Relaxed surfaces of SrZn3Te4 (I-42m)

Miller indices refer to the conventional cell with roughly a = 6.4 Å, c = 12.8 Å. A slab's termination, or an adsorbate's site, needn't be the most stable one. Unless it was free, the lattice is the bulk crystal's, which may come from another functional.

A (102) slab (5 Sr, 20 Te and 15 Zn atoms), relaxed in r2SCAN with the first 8 atoms held:
40
Lattice="6.546 0 0 0 18.0937 0 0 0 25.0041" pbc="T T F"
Te 1.853 4.02 12.218
Zn 3.273 1.729 12.502
Zn 3.273 6.252 12.502
Zn 3.273 10.776 12.502
Te 1.42 12.753 12.518
Sr 3.273 15.299 12.502
Te 1.42 17.846 12.486
Te 1.853 8.485 12.786
Te 2.577 8.746 7.32
Te 1.053 4.902 8.007
Te 1.624 17.32 8.013
Te 1.636 12.957 8.082
Zn 3.004 6.492 8.527
Zn 3.139 10.915 8.56
Zn 2.862 15.176 8.675
Sr 2.158 2.113 9.215
Sr 0.386 8.467 9.702
Te 5.159 15.266 9.955
Zn 0.053 17.524 10.1
Zn 0.043 13.009 10.197
Te 5.144 1.768 10.29
Zn 6.398 4.176 10.297
Te 4.775 6.236 10.406
Te 4.911 10.933 10.422
Te 4.911 1.572 14.582
Te 4.775 6.269 14.598
Zn 6.398 8.329 14.707
Te 5.144 10.737 14.714
Zn 0.043 17.59 14.807
Zn 0.053 13.074 14.904
Te 5.159 15.333 15.05
Sr 0.386 4.038 15.302
Sr 2.158 10.392 15.79
Zn 2.862 15.423 16.329
Zn 3.139 1.59 16.444
Zn 3.004 6.013 16.477
Te 1.636 17.641 16.922
Te 1.053 7.603 16.998
Te 1.624 13.279 16.991
Te 2.577 3.759 17.684

A (103) slab (6 Sr, 24 Te and 18 Zn atoms), relaxed in r2SCAN with the first 18 atoms held:
48
Lattice="12.0881 0 0 3.5449 12.603 0 0 0 25.9386" pbc="T T F"
Sr 6.771 1.496 11.213
Sr 8.543 7.797 11.213
Te 9.68 2.603 11.692
Te 11.453 8.904 11.692
Zn 11.042 0.294 12.091
Zn 12.815 6.596 12.091
Te 1.555 1.037 12.258
Te 3.328 7.339 12.258
Zn 4.998 5.394 12.969
Zn 6.771 11.696 12.969
Te 7.438 6.183 13.681
Te 9.21 12.484 13.681
Zn 9.27 4.193 13.848
Zn 11.042 10.494 13.848
Te 11.636 5.453 14.247
Te 13.408 11.754 14.247
Sr 1.454 2.991 14.726
Sr 3.226 9.293 14.726
Te 4.66 7.719 8.045
Te 2.953 1.304 8.131
Sr 5.003 11.023 8.058
Te 10.474 12.187 8.578
Te 8.526 5.79 8.689
Zn 5.966 5.747 9.2
Zn 7.999 12.138 9.27
Te 12.823 5.011 9.908
Zn 11.984 10.671 9.911
Zn 10.317 4.435 9.954
Te 14.536 11.162 9.973
Zn 3.613 8.736 10.134
Zn 2.231 2.79 10.241
Te 4.799 3.97 10.741
Te 6.743 10.327 10.707
Te 4.402 4.121 15.211
Te 6.129 10.409 15.179
Zn 5.937 1.75 15.68
Zn 8.012 7.514 15.797
Zn 10.154 1.098 15.942
Te 8.342 2.884 16.024
Te 10.306 8.949 15.981
Zn 12.245 7.167 16.063
Zn 2.329 0.035 16.585
Zn 4.476 6.212 16.781
Te 12.333 1.368 17.249
Te 2.309 7.589 17.336
Te 4.508 0.846 17.75
Sr 8.004 10.222 17.823
Te 6.62 7.194 17.917

A (101) slab (6 Sr, 24 Te and 18 Zn atoms), relaxed in r2SCAN with the first 22 atoms held:
48
Lattice="6.546 0 0 0 14.1008 0 0 0 32.7937" pbc="T T F"
Zn 0 1.246 12.879
Zn 3.273 8.296 12.879
Te 1.42 6.419 13.498
Te 4.693 13.469 13.498
Sr 3.273 4.012 14.329
Sr 0 11.062 14.329
Te 1.42 1.604 15.16
Te 4.693 8.655 15.16
Zn 0 6.777 15.778
Zn 3.273 13.827 15.778
Te 5.126 4.698 16.781
Te 1.853 11.748 16.781
Zn 0 2.492 17.228
Zn 3.273 9.542 17.228
Te 5.126 0.286 17.675
Te 1.853 7.337 17.675
Zn 3.273 5.258 18.677
Zn 0 12.308 18.677
Te 1.42 3.38 19.296
Te 4.693 10.43 19.296
Sr 3.273 0.973 20.127
Sr 0 8.023 20.127
Te 3.802 2.03 7.617
Sr 0.096 0.734 8.394
Sr 4.704 4.955 8.823
Te 5.082 11.962 9.305
Te 1.448 4.698 9.355
Zn 2.961 2.508 10.084
Zn 6.227 10.011 10.529
Te 4.935 7.693 10.792
Te 1.719 0.462 11.066
Zn 3.488 12.547 11.301
Zn 0.093 5.691 11.406
Te 5.094 3.331 11.787
Te 1.947 10.372 11.84
Te 4.527 5.759 20.936
Te 1.245 12.722 20.967
Zn 3.395 11.149 21.484
Zn 6.452 3.905 21.557
Te 2.029 8.988 22.496
Te 4.861 2.074 22.629
Zn 2.652 6.399 22.591
Zn 0.267 10.928 22.716
Zn 6.065 14.084 23.633
Te 1.197 4.692 23.733
Te 4.68 11.821 23.713
Zn 2.466 2.406 23.789
Te 1.706 0.261 24.859
